Relaxed point defects in Nb3Al2C (P4132)

Each is one defect in a periodic cell, named by the atoms that it adds and removes. Nearby atoms may have rearranged, and its site needn't be the most stable one. Unless it was free, the lattice is the bulk crystal's, which may come from another functional.

One interstitial H atom (Al16C8HNb24), relaxed in r2SCAN with the lattice free:
49
Lattice="-7.104 -7.104 -0.0025 0 7.1015 -7.1015 7.1015 -7.1015 0" pbc="T T T"
Nb -0.874 -2.111 -6.751
Nb -0.879 5.013 -6.786
Al 0.507 -6.598 -6.601
Al 0.518 0.514 -6.591
Nb 1.458 -3.865 -6.213
C -2.658 -0.887 -6.217
C 4.442 -0.888 -6.216
Nb 1.467 3.237 -6.215
Al -1.267 -4.827 -5.826
Al -1.271 2.283 -5.832
Nb -3.861 0.891 -5.65
Nb 3.241 0.889 -5.641
Nb -3.227 -2.664 -5.011
Nb 3.867 -2.665 -5.018
Al -5.819 -1.271 -4.83
Al 1.276 -1.274 -4.821
Nb -1.454 -7.415 -4.451
C -4.434 -4.438 -4.441
C 2.665 -4.44 -4.443
Nb -1.452 -0.318 -4.44
Al 6.61 -3.047 -4.06
Al -0.498 -3.052 -4.044
Nb 0.895 -5.647 -3.868
Nb 0.893 1.464 -3.867
Nb -2.661 -5.008 -3.234
Nb 4.44 -5.015 -3.241
Al 3.065 -7.603 -3.055
Al 3.049 -0.495 -3.05
C -0.883 -6.214 -2.664
Nb -5.005 -3.231 -2.667
Nb 2.09 -3.238 -2.668
C -0.884 0.888 -2.667
Al -2.345 -9.45 -2.351
Al -2.272 -2.276 -2.279
Nb 0.357 -7.979 -2.114
Nb 0.322 -0.882 -2.091
Nb -0.31 -11.55 -1.461
Nb -0.314 -4.437 -1.459
H -1.274 -8.379 -1.281
Al -4.823 -5.823 -1.274
Al 2.287 -5.829 -1.277
C 0.891 -9.763 -0.89
Nb 5.017 -6.783 -0.885
Nb -2.108 -6.748 -0.88
C 0.892 -2.664 -0.891
Al 4.058 -4.057 -0.498
Al -3.048 -4.041 -0.504
Nb -4.445 -8.559 -0.317
Nb 2.668 -8.557 -0.321

One interstitial N atom (Al32C16NNb48), relaxed in r2SCAN with the lattice free:
97
Lattice="7.1283 7.1072 -7.0788 -7.1048 7.0909 -7.0715 -7.1121 7.12 7.1079" pbc="T T T"
Al 1.286 12.872 -11.931
Nb -1.447 13.87 -11.494
Nb -2.652 16.307 -10.29
Nb 2.095 10.895 -9.77
Al -2.325 11.889 -9.356
Nb 0.191 13.134 -9.207
Nb -0.31 9.747 -8.555
Al -4.803 15.476 -8.338
C 0.911 11.524 -7.969
Nb -2.069 14.52 -7.96
C -6.198 11.517 -7.937
Al -3.051 10.135 -7.567
Al 4.068 10.159 -7.585
Al -3.048 17.271 -7.568
Nb -4.43 12.729 -7.379
Nb -0.887 12.116 -6.751
Al -6.596 7.601 -6.557
Al 0.518 7.613 -6.585
Al -6.583 14.696 -6.569
C 4.459 6.223 -6.196
Nb 1.492 10.365 -6.219
C -2.646 13.313 -6.18
Nb -5.629 17.438 -6.185
Nb -5.637 10.318 -6.139
Al -1.248 9.389 -5.812
Al -8.355 16.47 -5.79
Nb -3.855 7.986 -5.615
Nb 3.255 8 -5.629
Nb -3.855 15.082 -5.611
Nb -3.226 11.541 -4.974
Al 1.289 5.833 -4.817
Al -5.826 12.919 -4.79
Nb -1.43 6.802 -4.426
C -4.41 9.732 -4.368
C 2.688 9.788 -4.433
Nb -8.572 13.892 -4.43
Nb -1.45 13.911 -4.403
C -4.414 16.852 -4.428
Al -7.606 11.147 -4.023
Al -0.475 11.179 -4.042
Al -7.627 18.243 -4.028
Nb 0.93 8.575 -3.856
Nb -6.205 15.653 -3.849
Nb -6.196 8.507 -3.731
Nb -2.581 9.231 -3.219
Nb -9.793 16.297 -3.208
Nb -2.643 16.309 -3.208
Al -3.901 6.575 -3.134
Al 3.059 6.612 -3.044
Al -4.048 13.717 -3.028
Nb 2.099 3.871 -2.659
C -0.834 7.997 -2.653
Nb 2.111 10.991 -2.661
C -8.004 15.105 -2.657
C -8 8.015 -2.613
Nb -5.011 10.988 -2.642
Al -2.259 4.808 -2.266
Al -9.394 11.94 -2.267
Al -2.252 11.972 -2.278
Nb 0.337 6.203 -2.086
N -5.326 7.186 -2.115
Nb -6.793 13.348 -2.064
Nb 0.339 13.349 -2.072
Nb -0.276 9.786 -1.452
Nb -0.311 2.666 -1.448
Nb -7.457 9.842 -1.427
Al -11.94 15.48 -1.238
Al -4.814 15.49 -1.247
Al -4.705 8.597 -1.147
Nb -2.034 7.438 -0.868
C -6.214 11.589 -0.868
C 0.909 11.566 -0.881
Nb -9.203 14.529 -0.872
Nb -2.075 14.548 -0.86
Al -2.954 10.238 -0.48
Nb -4.476 5.717 -0.407
Nb -11.553 12.752 -0.302
Nb -4.427 12.776 -0.302
Nb -0.878 5.011 0.32
Nb -8.009 12.133 0.338
Nb -0.874 12.142 0.327
Al -6.634 7.642 0.557
C -2.683 6.21 0.845
Nb -5.647 10.352 0.877
C -9.77 13.338 0.904
Al -1.276 2.279 1.278
Al -8.396 9.403 1.293
Nb -3.869 8.004 1.461
Nb -3.243 4.459 2.068
Nb -10.353 11.558 2.105
Nb -3.243 11.558 2.095
Al -5.837 5.85 2.262
C -4.456 9.786 2.66
Al -7.604 11.177 3.058
Nb -6.223 8.583 3.251
Al -4.064 6.619 4.04
C -7.997 8.012 4.447

One interstitial B atom (Al32BC16Nb48), relaxed in r2SCAN with the lattice free:
97
Lattice="-7.0855 -7.1235 -7.0855 -7.0917 -7.1346 7.1028 -7.1028 7.1346 7.0917" pbc="T T T"
Nb -8.545 -7.456 -4.422
Nb -6.216 -5.691 -3.858
Nb -9.732 -5.031 -3.235
Al -11.128 -7.633 -3.026
C -7.982 -6.252 -2.641
Nb -4.999 -3.295 -2.635
Nb -7.392 -4.466 -1.456
Al -11.894 -5.835 -1.28
C -13.272 -9.827 -0.885
Nb -9.177 -6.796 -0.873
C -6.2 -2.673 -0.895
Al -10.117 -4.032 -0.523
Nb -11.545 -8.598 -0.273
Nb -11.516 -1.45 -0.322
Nb -4.416 -1.474 -0.325
Nb -7.961 -2.095 0.307
Al -13.667 -6.592 0.51
Al -13.685 0.501 0.496
Al -6.569 0.496 0.499
Nb -12.721 -11.056 0.889
C -9.758 -8.023 0.916
Nb -5.617 -3.884 0.888
Nb -12.753 -3.83 0.889
C -9.736 -0.889 0.883
C -2.652 -0.886 0.878
Al -15.45 -4.831 1.282
Al -8.337 -4.819 1.272
Nb -10.913 -5.995 1.404
Nb -10.942 0.882 1.46
Nb -3.85 0.889 1.451
B -10.852 -8.023 2.01
Nb -10.246 -10.052 2.071
Nb -10.314 -2.659 2.089
Nb -3.222 -2.669 2.091
Al -12.949 -8.43 2.307
Al -12.911 -1.263 2.28
Al -5.807 -1.281 2.273
Nb -15.62 -7.438 2.665
Nb -8.57 -7.448 2.703
C -11.553 -4.376 2.702
Nb -8.532 -0.327 2.662
C -11.555 2.598 2.7
Al -7.578 -3.053 3.049
Al -14.678 -10.217 3.058
Al -14.69 -3.045 3.055
Nb -6.184 -5.669 3.235
Nb -13.311 -5.618 3.248
Nb -6.181 1.455 3.232
Nb -16.833 -5.028 3.867
Nb -9.731 -4.99 3.879
Nb -9.742 2.052 3.899
Al -18.218 -7.631 4.056
Al -11.15 -7.617 4.107
Al -11.134 -0.514 4.057
C -15.051 -6.239 4.449
C -7.958 -6.22 4.429
Nb -4.992 -3.254 4.427
C -7.953 0.879 4.439
Nb -5 3.89 4.413
Nb -12.088 -3.222 4.465
Al -16.444 -9.408 4.818
Al -16.465 -2.282 4.834
Al -9.349 -2.279 4.831
Al -9.363 4.815 4.813
Nb -13.836 -8.023 4.994
Nb -13.871 -0.889 5.018
Nb -6.758 -0.897 5.011
Nb -7.399 -4.462 5.642
Nb -14.489 -4.447 5.641
Nb -7.403 2.673 5.635
Al -18.994 -5.86 5.827
Al -11.901 -5.83 5.836
Al -11.909 1.268 5.836
Nb -16.252 -6.817 6.21
Nb -9.182 -6.827 6.177
C -13.305 -2.66 6.231
Nb -9.168 0.31 6.216
C -6.207 4.467 6.185
Al -17.218 -4.093 6.586
Al -10.122 -4.063 6.601
Al -10.136 3.053 6.596
Nb -11.523 -1.456 6.794
Nb -15.072 -2.117 7.426
Nb -7.934 -2.096 7.425
Nb -7.984 5.036 7.4
Al -13.688 0.504 7.611
Nb -12.71 -3.881 7.982
C -9.738 -0.903 7.987
Al -15.423 -4.88 8.367
Al -8.358 -4.861 8.365
Nb -10.951 0.881 8.557
Nb -10.311 -2.678 9.185
Al -12.919 -1.279 9.377
C -11.516 2.673 9.748
C -11.511 -4.462 9.754
Al -14.665 -3.077 10.143
Nb -13.871 -0.892 12.092

One interstitial F atom (Al32C16FNb48), relaxed in r2SCAN with the lattice free:
97
Lattice="7.1203 7.1119 7.1033 -7.1032 7.1014 -7.1099 -7.1078 7.0948 7.1079" pbc="T T T"
C -4.392 9.683 -4.382
Nb -6.271 8.551 -3.907
Al -4.174 6.404 -3.219
Nb -4.995 10.955 -2.682
F -3.56 7.842 -2.267
Nb -7.425 9.762 -1.479
Al -5 8.402 -1.172
C -6.198 11.541 -0.91
Nb -2.004 7.407 -0.759
Al -3.027 10.185 -0.51
Nb -4.437 5.605 -0.285
Nb -11.54 12.735 -0.338
Nb -4.419 12.746 -0.332
Nb -0.856 4.997 0.315
Nb -7.973 12.101 0.291
Nb -0.864 12.117 0.291
Al -6.646 7.578 0.543
C -9.759 13.303 0.848
C -2.648 6.184 0.912
Nb -5.631 10.334 0.871
C -2.642 13.32 0.865
Al -1.266 2.272 1.267
Al -8.386 9.39 1.265
Al -1.251 9.376 1.268
Nb -3.862 7.987 1.44
Nb -10.952 15.084 1.441
Nb -3.848 15.091 1.443
Nb -3.215 4.426 2.095
Nb -10.343 11.54 2.076
Nb -3.222 11.547 2.08
Al 1.218 12.919 2.195
Al -5.81 5.822 2.284
Al 1.306 5.814 2.276
Al -5.809 12.927 2.262
Nb -8.525 13.876 2.591
Nb -1.456 13.889 2.65
Nb -1.438 6.784 2.666
C -4.427 9.768 2.651
Al -0.48 4.046 3.045
Al -0.5 11.145 3.043
Al -7.599 11.156 3.04
Nb -6.205 8.564 3.235
Nb 0.916 8.565 3.229
Nb -6.202 15.669 3.229
Nb -9.534 16.408 3.737
Nb -2.649 9.194 3.857
Nb -2.658 16.29 3.855
Al -4.034 6.597 4.05
Al 3.074 6.603 4.044
Al -4.047 13.698 4.044
C -7.985 7.988 4.431
C -0.861 7.996 4.433
Nb -4.997 10.964 4.436
Nb 2.109 10.952 4.447
C -7.984 15.035 4.428
C -0.89 15.088 4.438
Nb -4.982 18.075 4.423
Al -2.264 4.816 4.816
Al -9.38 11.911 4.827
Al -2.269 11.925 4.818
Nb 0.338 6.215 4.998
Nb -6.779 13.308 5.006
Nb 0.338 13.327 5
Nb -7.405 9.764 5.636
Nb -0.301 9.768 5.638
Nb -7.38 16.855 5.64
Al -4.806 8.374 5.821
Al 2.302 8.372 5.822
Al -4.809 15.472 5.816
Nb -2.077 7.41 6.192
Nb 5.037 7.424 6.197
C -6.195 11.525 6.219
C 0.897 11.547 6.204
Nb -2.085 14.525 6.212
C -6.196 18.642 6.192
Al 4.083 10.143 6.591
Al -3.033 10.15 6.594
Al -3.037 17.256 6.585
Nb -4.42 12.74 6.779
Nb -0.874 12.124 7.402
Al -6.598 7.615 7.575
Al 0.528 7.599 7.593
Al -6.564 14.695 7.618
Nb -5.614 10.327 8.017
Nb 1.498 10.344 7.973
C -2.657 13.314 7.991
Nb -5.628 17.434 7.973
Al -1.229 9.39 8.35
Nb -3.856 15.093 8.55
Nb -3.195 11.518 9.194
C 2.683 9.766 9.75
Nb -1.444 13.901 9.75
C -4.424 16.874 9.756
Al -0.451 11.183 10.127
Nb -2.647 16.294 10.961
Al -2.246 11.943 11.914
Nb 0.344 13.33 12.104

One interstitial O atom (Al32C16Nb48O), relaxed in r2SCAN with the lattice free:
97
Lattice="7.1092 7.1092 -7.1069 -7.1092 7.1069 -7.1092 -7.1069 7.1092 7.1092" pbc="T T T"
Nb -1.458 13.898 -11.558
Al -0.492 11.158 -11.142
Nb -2.667 16.319 -10.342
Al -4.052 13.718 -10.163
Nb 2.099 10.978 -9.773
C -0.893 15.105 -9.782
Al -2.279 11.94 -9.395
Nb 0.317 13.332 -9.204
Nb -0.312 9.782 -8.573
Al 2.287 8.392 -8.364
Al -4.816 15.488 -8.383
C 0.898 11.558 -8.002
Nb -2.089 14.535 -8
Al -3.05 10.158 -7.628
Nb -4.443 12.749 -7.431
Nb -0.881 12.128 -6.813
Al -6.588 7.625 -6.596
Al 0.503 7.618 -6.599
Al -6.591 14.716 -6.602
Nb -5.652 10.342 -6.23
Nb 1.461 10.364 -6.213
C -2.677 13.321 -6.239
Nb -5.633 17.45 -6.199
Al -1.279 9.387 -5.849
Al -8.356 16.5 -5.828
Nb -3.871 7.991 -5.66
Nb 3.237 8.022 -5.641
Nb -3.863 15.101 -5.641
Nb -3.244 11.542 -5.045
Al -5.829 5.827 -4.829
Al 1.275 5.838 -4.824
Al -5.841 12.934 -4.834
Nb -1.464 6.789 -4.451
C -4.449 9.764 -4.457
Nb -1.426 13.943 -4.542
C 2.662 9.787 -4.432
Nb -8.565 13.901 -4.439
C -4.424 16.875 -4.433
Al -0.495 4.058 -4.059
Al -7.62 11.163 -4.063
Al -0.493 11.167 -4.095
Nb -6.222 8.561 -3.879
Nb 0.888 8.58 -3.871
Nb -6.205 15.674 -3.857
Nb -2.671 9.176 -3.252
Nb -9.766 16.312 -3.243
Nb -2.654 16.298 -3.226
Al -4.055 6.593 -3.058
Al -11.134 13.721 -3.063
Al -4.087 13.72 -3.053
Nb 2.106 3.879 -2.675
C -0.892 7.981 -2.685
Nb -5.037 10.969 -2.679
Nb 2.085 10.995 -2.662
C -7.994 15.111 -2.663
C -0.893 15.106 -2.704
Al -2.461 11.752 -2.469
Al -2.273 4.826 -2.286
Al -9.387 11.934 -2.281
Nb 0.322 6.221 -2.097
Nb -6.805 13.332 -2.093
Nb 0.384 13.399 -2.095
Nb -0.315 2.663 -1.466
Nb -7.424 9.77 -1.472
O -1.465 12.748 -1.472
Nb -0.27 9.678 -1.434
Al -4.826 8.372 -1.287
Al -11.928 15.493 -1.285
C 0.892 4.438 -0.901
Nb -2.085 7.408 -0.889
C -6.232 11.536 -0.9
C 0.893 11.517 -0.901
Nb -9.197 14.53 -0.889
Nb -2.087 14.597 -0.822
Al -3.055 3.079 -0.5
Al -3.046 10.126 -0.501
Al -10.155 10.162 -0.503
Nb -4.431 5.648 -0.32
Nb -11.55 12.755 -0.323
Nb -4.535 12.787 -0.278
Nb -0.881 5.017 0.309
Nb -7.992 12.124 0.314
Nb -0.814 12.126 0.376
Al -6.595 7.622 0.495
C -2.655 6.219 0.89
Nb -5.633 10.35 0.88
C -9.775 13.32 0.884
C -2.696 13.32 0.885
Al -1.277 2.285 1.272
Al -8.375 9.397 1.267
Nb -3.85 8.008 1.453
Nb -3.235 4.447 2.091
Nb -10.334 11.546 2.098
Nb -3.218 11.559 2.078
Al -5.821 5.857 2.279
C -4.426 9.789 2.654
Nb -6.191 8.58 3.229

One interstitial Ni atom (Al32C16Nb48Ni), relaxed in r2SCAN with the lattice free:
97
Lattice="7.1235 7.1021 7.1021 -7.1262 7.1226 -7.1199 -7.129 7.1048 7.1048" pbc="T T T"
Al -5.864 5.881 -4.839
C -4.453 9.753 -4.418
Nb -6.523 8.691 -3.998
Al -3.965 6.263 -3.045
Ni -4.452 8.355 -3.019
Nb -5.04 11.008 -2.689
Nb -7.466 9.817 -1.471
Nb -2.135 7.439 -0.951
Al -4.941 8.38 -0.928
C -6.236 11.566 -0.903
Al -10.196 10.181 -0.523
Al -3.042 10.174 -0.546
Nb -4.453 5.637 -0.302
Nb -11.579 12.778 -0.321
Nb -4.455 12.761 -0.338
Nb -0.887 5.041 0.297
Nb -8.017 12.141 0.299
Nb -0.891 12.141 0.296
Al -6.719 7.594 0.586
C -2.647 6.25 0.862
Nb -5.664 10.371 0.902
C -9.799 13.343 0.874
C -2.677 13.342 0.859
Al -1.314 2.313 1.238
Al -8.429 9.422 1.265
Al -1.282 9.402 1.257
Nb -10.994 15.129 1.432
Nb -3.891 15.121 1.426
Nb -3.866 7.986 1.496
Nb -3.251 4.477 2.08
Nb -10.371 11.538 2.069
Nb -3.24 11.565 2.078
Al -5.827 5.846 2.295
Al 1.281 5.843 2.266
Al -5.839 12.962 2.259
Nb -8.569 13.911 2.623
Nb -1.455 6.798 2.663
C -4.444 9.782 2.661
C 2.662 9.776 2.655
Nb -1.497 13.898 2.651
Al -0.532 4.105 3.035
Al -7.605 11.175 3.017
Al -0.5 11.18 3.035
Nb -6.231 8.583 3.247
Nb 0.879 8.572 3.22
Nb -6.206 15.704 3.218
Nb -9.511 16.438 3.748
Nb -2.705 16.324 3.838
Nb -2.661 9.217 3.865
Al 3.057 6.604 4.041
Al -4.07 13.729 4.04
Al -4.059 6.618 4.069
C -8.017 8.005 4.435
C -0.891 8.004 4.433
Nb -5.019 10.992 4.427
C -7.975 15.087 4.413
Nb -5.02 18.116 4.421
Nb 2.084 10.941 4.451
C -0.935 15.129 4.455
Al -2.291 4.84 4.831
Al -9.315 11.854 4.846
Al -2.281 11.95 4.816
Nb 0.314 6.223 5.004
Nb -6.798 13.342 4.998
Nb 0.353 13.388 4.998
Nb -7.435 9.791 5.629
Nb -0.327 9.774 5.64
Nb -7.414 16.891 5.644
Al -4.838 8.396 5.833
Al 2.277 8.368 5.819
Al -4.841 15.502 5.813
Nb -2.096 7.433 6.214
Nb 5.022 7.424 6.198
C -6.226 11.558 6.206
C 0.865 11.575 6.187
Nb -2.112 14.544 6.2
C -6.234 18.683 6.2
Al 4.045 10.142 6.591
Al -3.063 10.171 6.594
Nb -4.455 12.765 6.777
Nb -0.895 12.14 7.396
Al -6.64 7.625 7.581
Al 0.509 7.606 7.598
Al -6.63 14.726 7.592
Nb -5.669 10.357 7.988
Nb 1.469 10.357 7.96
C -2.685 13.336 7.984
Nb -5.671 17.464 7.977
Al -1.249 9.403 8.332
Nb -3.892 15.115 8.55
Nb -3.241 11.554 9.185
C 2.671 9.803 9.736
Nb -1.476 13.913 9.751
Al -0.468 11.199 10.124
Nb -2.679 16.295 10.958
Al -2.271 11.961 11.917
Nb 0.319 13.341 12.115
